Relaxed structures: Fm-3m Pt(110) on Cmm2 V2MoO8(010)

4 cells of Pt(110) on 3 of V2MoO8(010), with [001] along [001]; the film is strained by +1.6% and −1.5% in the plane and +0.1% along its normal. The learned potential PET-MAD placed the film on the substrate, for up to three pairs of terminations. DFT then relaxed up to 6 Å on each side of the interface, with the rest of the substrate held and the rest of the film rigid, and the same atoms of each slab alone.

The interface (Mo9O72Pt36V18), relaxed in r2SCAN+rVV10:
135
Lattice="0 3.9991 0 -10.9626 0 0 0 0 53.76" pbc="T T F"
O -9.259 3.449 6.903
O -5.604 3.449 6.903
O -1.95 3.449 6.903
O -7.374 1.367 7.071
O -3.72 1.367 7.071
O -0.066 1.367 7.071
V -10.895 3.779 7.308
V -7.241 3.779 7.308
V -3.586 3.779 7.308
O -7.309 3.598 9.042
O -3.655 3.598 9.042
O -0.001 3.598 9.042
O -7.394 1.61 10.914
O -3.74 1.61 10.914
O -0.086 1.61 10.914
O -9.191 3.528 10.92
O -5.537 3.528 10.92
O -1.883 3.528 10.92
Mo -7.438 3.913 10.912
Mo -3.784 3.913 10.912
Mo -0.13 3.913 10.912
O -7.308 3.604 12.779
O -3.654 3.604 12.779
O 0 3.604 12.779
O -7.308 1.577 14.503
O -3.654 1.577 14.503
O 0 1.577 14.503
V -7.308 3.973 14.511
V -3.654 3.973 14.511
V 0 3.973 14.511
O -9.136 3.65 14.913
O -5.481 3.65 14.913
O -1.827 3.65 14.913
O -7.308 3.65 16.49
O -3.654 3.65 16.49
O 0 3.65 16.49
O -9.136 1.577 16.9
O -5.481 1.577 16.9
O -1.827 1.577 16.9
V -9.136 3.973 16.892
V -5.481 3.973 16.892
V -1.827 3.973 16.892
O -9.136 3.604 18.625
O -5.481 3.604 18.625
O -1.827 3.604 18.625
O -9.136 1.603 20.501
O -5.481 1.603 20.501
O -1.827 1.603 20.501
O -7.308 3.535 20.501
O -3.654 3.535 20.501
O 0 3.535 20.501
Mo -9.136 3.897 20.501
Mo -5.481 3.897 20.501
Mo -1.827 3.897 20.501
O -9.136 3.604 22.378
O -5.481 3.604 22.378
O -1.827 3.604 22.378
O -9.136 1.577 24.102
O -5.481 1.577 24.102
O -1.827 1.577 24.102
V -9.136 3.973 24.11
V -5.481 3.973 24.11
V -1.827 3.973 24.11
O -7.308 3.65 24.512
O -3.654 3.65 24.512
O 0 3.65 24.512
O -9.136 3.65 26.089
O -5.481 3.65 26.089
O -1.827 3.65 26.089
O -7.308 1.577 26.499
O -3.654 1.577 26.499
O 0 1.577 26.499
V -7.308 3.973 26.491
V -3.654 3.973 26.491
V 0 3.973 26.491
O -7.308 3.604 28.224
O -3.654 3.604 28.224
O 0 3.604 28.224
O -7.308 1.546 30.134
O -3.646 1.568 30.13
O -0.007 1.568 30.13
O -9.135 3.482 30.114
O -5.48 3.482 30.115
Mo -7.308 3.844 30.061
Mo -10.957 3.863 30.065
Mo -3.658 3.864 30.064
O -1.826 3.499 30.222
O -7.306 3.467 32.017
O -10.816 3.629 32.081
O -3.797 3.63 32.081
V -7.305 3.72 33.677
V -3.604 3.752 33.735
V -0.048 3.751 33.735
O -7.303 1.336 33.817
O -1.824 3.491 33.846
O -3.604 1.429 34.069
O -0.041 1.428 34.07
O -9.088 3.351 34.206
O -5.518 3.351 34.207
Pt -3.209 2.171 35.972
Pt -0.427 2.17 35.973
Pt -8.695 2.459 35.981
Pt -5.903 2.459 35.984
Pt -1.817 0.141 37.237
Pt -7.298 0.474 37.233
Pt -10.034 0.296 37.343
Pt -4.562 0.296 37.343
Pt -3.177 2.207 38.669
Pt -0.453 2.207 38.668
Pt -8.661 2.357 38.678
Pt -5.932 2.357 38.678
Pt -1.815 0.225 40.055
Pt -10.036 0.274 40.103
Pt -7.296 0.33 40.058
Pt -4.556 0.273 40.103
Pt -8.666 2.271 41.462
Pt -5.926 2.271 41.462
Pt -3.185 2.271 41.462
Pt -0.444 2.271 41.462
Pt -10.034 0.273 42.824
Pt -7.294 0.273 42.824
Pt -4.553 0.273 42.824
Pt -1.812 0.273 42.824
Pt -8.661 2.273 44.201
Pt -5.921 2.273 44.201
Pt -3.18 2.273 44.201
Pt -0.44 2.273 44.201
Pt -10.028 0.273 45.709
Pt -7.287 0.273 45.709
Pt -4.546 0.273 45.709
Pt -1.806 0.273 45.709
Pt -8.653 2.273 46.871
Pt -5.913 2.273 46.871
Pt -3.172 2.273 46.871
Pt -0.431 2.273 46.871

The strained slab of Fm-3m Pt(110) alone (Pt36), relaxed in r2SCAN+rVV10:
36
Lattice="0 3.9991 0 -10.9626 0 0 0 0 24" pbc="T T F"
Pt -8.62 2.257 6.618
Pt -5.88 2.257 6.618
Pt -3.139 2.257 6.618
Pt -0.399 2.257 6.618
Pt -9.998 0.258 7.772
Pt -7.258 0.258 7.773
Pt -4.517 0.258 7.772
Pt -1.776 0.258 7.772
Pt -8.647 2.258 9.275
Pt -5.906 2.258 9.275
Pt -3.166 2.258 9.274
Pt -0.425 2.258 9.274
Pt -10.025 0.259 10.622
Pt -7.284 0.259 10.622
Pt -4.543 0.259 10.622
Pt -1.803 0.259 10.622
Pt -8.656 2.259 12.008
Pt -5.915 2.259 12.008
Pt -3.174 2.259 12.008
Pt -0.434 2.259 12.008
Pt -10.024 0.261 13.37
Pt -7.283 0.261 13.37
Pt -4.542 0.261 13.37
Pt -1.802 0.261 13.37
Pt -8.651 2.261 14.747
Pt -5.91 2.261 14.747
Pt -3.17 2.261 14.747
Pt -0.429 2.261 14.747
Pt -10.017 0.261 16.255
Pt -7.276 0.261 16.255
Pt -4.536 0.261 16.255
Pt -1.795 0.261 16.255
Pt -8.643 2.261 17.417
Pt -5.902 2.261 17.417
Pt -3.161 2.261 17.417
Pt -0.421 2.261 17.417
